Relaxed structures from a DFT study of BF adsorbed on Mo(321)

They can include metastable forms and reference structures, such as a clean host or a free molecule. Learned potentials proposed many of the starting structures, and made any amorphous part.

A slab (BFMo66), relaxed in rev-vdW-DF2 with the first 30 atoms held:
68
Lattice="9.9571 0 0 -1.9914 11.1768 0 0 0 25" pbc="T T F"
Mo 0 0 6
Mo 7.966 1.863 6
Mo 5.974 3.726 6
Mo 3.983 5.588 6
Mo 1.991 7.451 6
Mo 0 9.314 6
Mo 2.987 0.532 6.841
Mo 0.996 2.395 6.841
Mo 8.961 4.258 6.841
Mo 6.97 6.121 6.841
Mo 4.978 7.983 6.841
Mo 2.987 9.846 6.841
Mo 5.974 1.065 7.683
Mo 3.983 2.927 7.683
Mo 1.991 4.79 7.683
Mo 0 6.653 7.683
Mo 7.966 8.516 7.683
Mo 5.974 10.379 7.683
Mo 8.961 1.597 8.525
Mo 6.97 3.46 8.525
Mo 4.978 5.322 8.525
Mo 2.987 7.185 8.525
Mo 0.996 9.048 8.525
Mo -0.996 10.911 8.525
Mo 3.983 0.266 9.366
Mo 1.991 2.129 9.366
Mo 0 3.992 9.366
Mo 7.966 5.854 9.366
Mo 5.974 7.717 9.366
Mo 3.983 9.58 9.366
Mo 6.988 0.789 10.228
Mo 5.001 2.647 10.218
Mo 3.001 4.513 10.19
Mo 1.015 6.374 10.219
Mo -0.977 8.246 10.214
Mo 6.989 10.103 10.219
Mo 0.041 1.303 11.071
Mo 8.01 3.165 11.073
Mo 6.02 5.025 11.067
Mo 4.025 6.894 11.069
Mo 2.032 8.761 11.067
Mo 0.037 10.62 11.07
Mo 3.033 1.837 11.91
Mo 1.031 3.708 11.909
Mo -0.95 5.579 11.893
Mo 7.007 7.423 11.915
Mo 5.013 9.281 11.916
Mo 3.029 11.151 11.914
Mo 3.974 4.261 12.736
Mo 7.997 0.513 12.786
Mo 6.022 2.379 12.83
Mo 2.007 6.126 12.765
Mo 0.018 7.982 12.777
Mo 7.988 9.834 12.774
Mo 0.983 1.087 13.49
Mo 8.958 2.936 13.484
Mo 6.955 4.784 13.501
Mo 4.947 6.647 13.517
Mo 2.956 8.528 13.483
Mo 0.959 10.392 13.486
Mo 3.995 1.573 14.241
Mo 1.972 3.465 14.224
Mo -0.028 5.309 14.21
Mo 7.938 7.164 14.228
Mo 5.947 9.012 14.225
Mo 3.951 10.875 14.237
B 5.092 3.836 14.611
F 5.113 3.801 15.969

A slab (BFMo66), relaxed in rev-vdW-DF2 with the first 30 atoms held:
68
Lattice="9.9571 0 0 -1.9914 11.1768 0 0 0 25" pbc="T T F"
Mo 0 0 6
Mo 7.966 1.863 6
Mo 5.974 3.726 6
Mo 3.983 5.588 6
Mo 1.991 7.451 6
Mo 0 9.314 6
Mo 2.987 0.532 6.841
Mo 0.996 2.395 6.841
Mo 8.961 4.258 6.841
Mo 6.97 6.121 6.841
Mo 4.978 7.983 6.841
Mo 2.987 9.846 6.841
Mo 5.974 1.065 7.683
Mo 3.983 2.927 7.683
Mo 1.991 4.79 7.683
Mo 0 6.653 7.683
Mo 7.966 8.516 7.683
Mo 5.974 10.379 7.683
Mo 8.961 1.597 8.525
Mo 6.97 3.46 8.525
Mo 4.978 5.322 8.525
Mo 2.987 7.185 8.525
Mo 0.996 9.048 8.525
Mo -0.996 10.911 8.525
Mo 3.983 0.266 9.366
Mo 1.991 2.129 9.366
Mo 0 3.992 9.366
Mo 7.966 5.854 9.366
Mo 5.974 7.717 9.366
Mo 3.983 9.58 9.366
Mo 6.993 0.785 10.218
Mo 4.993 2.651 10.191
Mo 3.007 4.511 10.22
Mo 1.015 6.383 10.214
Mo -0.977 8.24 10.219
Mo 6.988 10.104 10.228
Mo 0.045 1.302 11.073
Mo 8.011 3.161 11.067
Mo 6.017 5.032 11.069
Mo 4.024 6.898 11.067
Mo 2.028 8.757 11.07
Mo 0.041 10.616 11.071
Mo 3.022 1.845 11.909
Mo 1.041 3.715 11.894
Mo -0.959 5.56 11.915
Mo 7.005 7.419 11.916
Mo 5.02 9.287 11.914
Mo 3.033 11.152 11.91
Mo 5.967 2.397 12.738
Mo 8.013 0.515 12.831
Mo 3.999 4.262 12.765
Mo 2.009 6.119 12.777
Mo 0.021 7.971 12.774
Mo 7.997 9.828 12.785
Mo 0.993 1.073 13.484
Mo 8.948 2.92 13.5
Mo 6.939 4.787 13.516
Mo 4.947 6.666 13.483
Mo 2.951 8.527 13.486
Mo 0.983 10.4 13.49
Mo 3.964 1.602 14.225
Mo 1.965 3.444 14.211
Mo -0.026 5.3 14.228
Mo 7.939 7.15 14.225
Mo 5.941 9.012 14.237
Mo 3.995 10.884 14.241
B 7.086 1.961 14.613
F 7.124 1.945 15.97

A slab (BFMo66), relaxed in rev-vdW-DF2 with the first 30 atoms held:
68
Lattice="9.9571 0 0 -1.9914 11.1768 0 0 0 25" pbc="T T F"
Mo 0 0 6
Mo 7.966 1.863 6
Mo 5.974 3.726 6
Mo 3.983 5.588 6
Mo 1.991 7.451 6
Mo 0 9.314 6
Mo 2.987 0.532 6.841
Mo 0.996 2.395 6.841
Mo 8.961 4.258 6.841
Mo 6.97 6.121 6.841
Mo 4.978 7.983 6.841
Mo 2.987 9.846 6.841
Mo 5.974 1.065 7.683
Mo 3.983 2.927 7.683
Mo 1.991 4.79 7.683
Mo 0 6.653 7.683
Mo 7.966 8.516 7.683
Mo 5.974 10.379 7.683
Mo 8.961 1.597 8.525
Mo 6.97 3.46 8.525
Mo 4.978 5.322 8.525
Mo 2.987 7.185 8.525
Mo 0.996 9.048 8.525
Mo -0.996 10.911 8.525
Mo 3.983 0.266 9.366
Mo 1.991 2.129 9.366
Mo 0 3.992 9.366
Mo 7.966 5.854 9.366
Mo 5.974 7.717 9.366
Mo 3.983 9.58 9.366
Mo 6.989 0.792 10.213
Mo 4.999 2.65 10.223
Mo 3.009 4.517 10.219
Mo 1.02 6.376 10.216
Mo -0.977 8.243 10.214
Mo 6.986 10.101 10.213
Mo 0.029 10.624 11.044
Mo 0.036 1.306 11.066
Mo 8.001 3.175 11.072
Mo 6.011 5.03 11.072
Mo 4.014 6.899 11.084
Mo 2.029 8.752 11.073
Mo 3.02 1.845 11.906
Mo 1.04 3.705 11.908
Mo -0.955 5.566 11.904
Mo 7.005 7.426 11.908
Mo 5.018 9.29 11.9
Mo 3.027 11.156 11.896
Mo 8.04 0.53 12.748
Mo 5.995 2.383 12.782
Mo 4.009 4.226 12.784
Mo 2.013 6.113 12.784
Mo 0.018 7.961 12.755
Mo 7.997 9.832 12.758
Mo 0.984 1.1 13.482
Mo 8.934 2.962 13.486
Mo 6.934 4.81 13.489
Mo 4.946 6.675 13.482
Mo 0.947 10.389 13.493
Mo 2.942 8.562 13.558
Mo 1.985 3.427 14.233
Mo -0.018 5.288 14.224
Mo 7.949 7.151 14.21
Mo 5.941 9.047 14.219
Mo 4 10.891 14.227
Mo 3.956 1.514 14.265
B 2.199 10.234 15.361
F 1.886 9.937 16.622
